Relaxed crystal structures

Tm3MgPt12 (P4/mmm), relaxed in r2SCAN:
{"group": "P4/mmm", "cell": {"a": 4.028, "c": 16.083}, "sites": [["Tm", "1a", 0, 0, 0], ["Tm", "2g", 0, 0, 0.2545], ["Mg", "1b", 0, 0, 0.5], ["Pt", "1c", 0.5, 0.5, 0], ["Pt", "1d", 0.5, 0.5, 0.5], ["Pt", "2h", 0.5, 0.5, 0.2543], ["Pt", "4i", 0, 0.5, 0.1272], ["Pt", "4i", 0, 0.5, 0.3817]]}

Tm4Ir3Pt9 (Pm-3m), relaxed in r2SCAN:
{"group": "Pm-3m", "cell": {"a": 8.078}, "sites": [["Tm", "8g", 0.249, 0.249, 0.249], ["Ir", "6e", 0.2438, 0, 0], ["Pt", "12h", 0.2479, 0.5, 0], ["Pt", "6f", 0.2489, 0.5, 0.5]]}

Tm4Ir3Pt9 (Pm-3m), relaxed in BEEF-vdW:
{"group": "Pm-3m", "cell": {"a": 8.194}, "sites": [["Tm", "8g", 0.2489, 0.2489, 0.2489], ["Ir", "6e", 0.2431, 0, 0], ["Pt", "12h", 0.2478, 0.5, 0], ["Pt", "6f", 0.2492, 0.5, 0.5]]}

Tm8Ru3Pt21 (Fm-3m), relaxed in r2SCAN:
{"group": "Fm-3m", "cell": {"a": 16.201}, "sites": [["Tm", "32f", 0.1254, 0.1254, 0.1254], ["Tm", "32f", 0.3752, 0.3752, 0.3752], ["Ru", "24e", 0.117, 0, 0], ["Pt", "24e", 0.374, 0, 0], ["Pt", "48g", 0.1246, 0.25, 0.25], ["Pt", "96j", 0, 0.1241, 0.2476]]}

Tm4RuPt11 (P4/m), relaxed in r2SCAN:
{"group": "P4/m", "cell": {"a": 18.122, "c": 4.052}, "sites": [["Ru", "1b", 0, 0, 0.5], ["Ru", "4j", 0.0452, 0.0902, 0], ["Tm", "4k", 0.1507, 0.0502, 0.5], ["Tm", "4k", 0.0501, 0.3494, 0.5], ["Tm", "4k", 0.2497, 0.2495, 0.5], ["Tm", "4k", 0.4504, 0.1499, 0.5], ["Tm", "4k", 0.35, 0.4497, 0.5], ["Pt", "1d", 0.5, 0.5, 0.5], ["Pt", "2f", 0, 0.5, 0.5], ["Pt", "4k", 0.0983, 0.1964, 0.5], ["Pt", "4k", 0.2996, 0.0997, 0.5], ["Pt", "4k", 0.2, 0.3996, 0.5], ["Pt", "4k", 0.3999, 0.2996, 0.5], ["Pt", "4j", 0.1496, 0.2986, 0], ["Pt", "4j", 0.2501, 0.4996, 0], ["Pt", "4j", 0.2474, -0.0006, 0], ["Pt", "4j", 0.3501, 0.1993, 0], ["Pt", "4j", 0.45, 0.3998, 0], ["Pt", "4j", 0.1978, 0.1488, 0], ["Pt", "4j", 0.3998, 0.0502, 0], ["Pt", "4j", 0.2997, 0.3493, 0], ["Pt", "4j", 0.0998, 0.4491, 0]]}

Tm8Ni3Pt21 (Fm-3m), relaxed in r2SCAN:
{"group": "Fm-3m", "cell": {"a": 16.129}, "sites": [["Tm", "32f", 0.1238, 0.1238, 0.1238], ["Tm", "32f", 0.3751, 0.3751, 0.3751], ["Ni", "24e", 0.1172, 0, 0], ["Pt", "24e", 0.3742, 0, 0], ["Pt", "48g", 0.1242, 0.25, 0.25], ["Pt", "96j", 0, 0.1231, 0.247]]}

Tm8Co3Pt21 (I4/mmm), relaxed in r2SCAN:
{"group": "I4/mmm", "cell": {"a": 11.424, "c": 16.193}, "sites": [["Tm", "16n", 0, 0.25, 0.1244], ["Tm", "16n", 0, 0.2517, 0.3744], ["Co", "4e", 0, 0, 0.3687], ["Co", "8h", 0.3888, 0.3888, 0], ["Pt", "4e", 0, 0, 0.1255], ["Pt", "8g", 0, 0.5, 0.1238], ["Pt", "8h", 0.1261, 0.1261, 0], ["Pt", "16k", 0.1257, 0.6257, 0.25], ["Pt", "16l", 0.1311, 0.3763, 0], ["Pt", "16m", 0.1238, 0.1238, 0.2525], ["Pt", "16m", 0.2468, 0.2468, 0.3769]]}
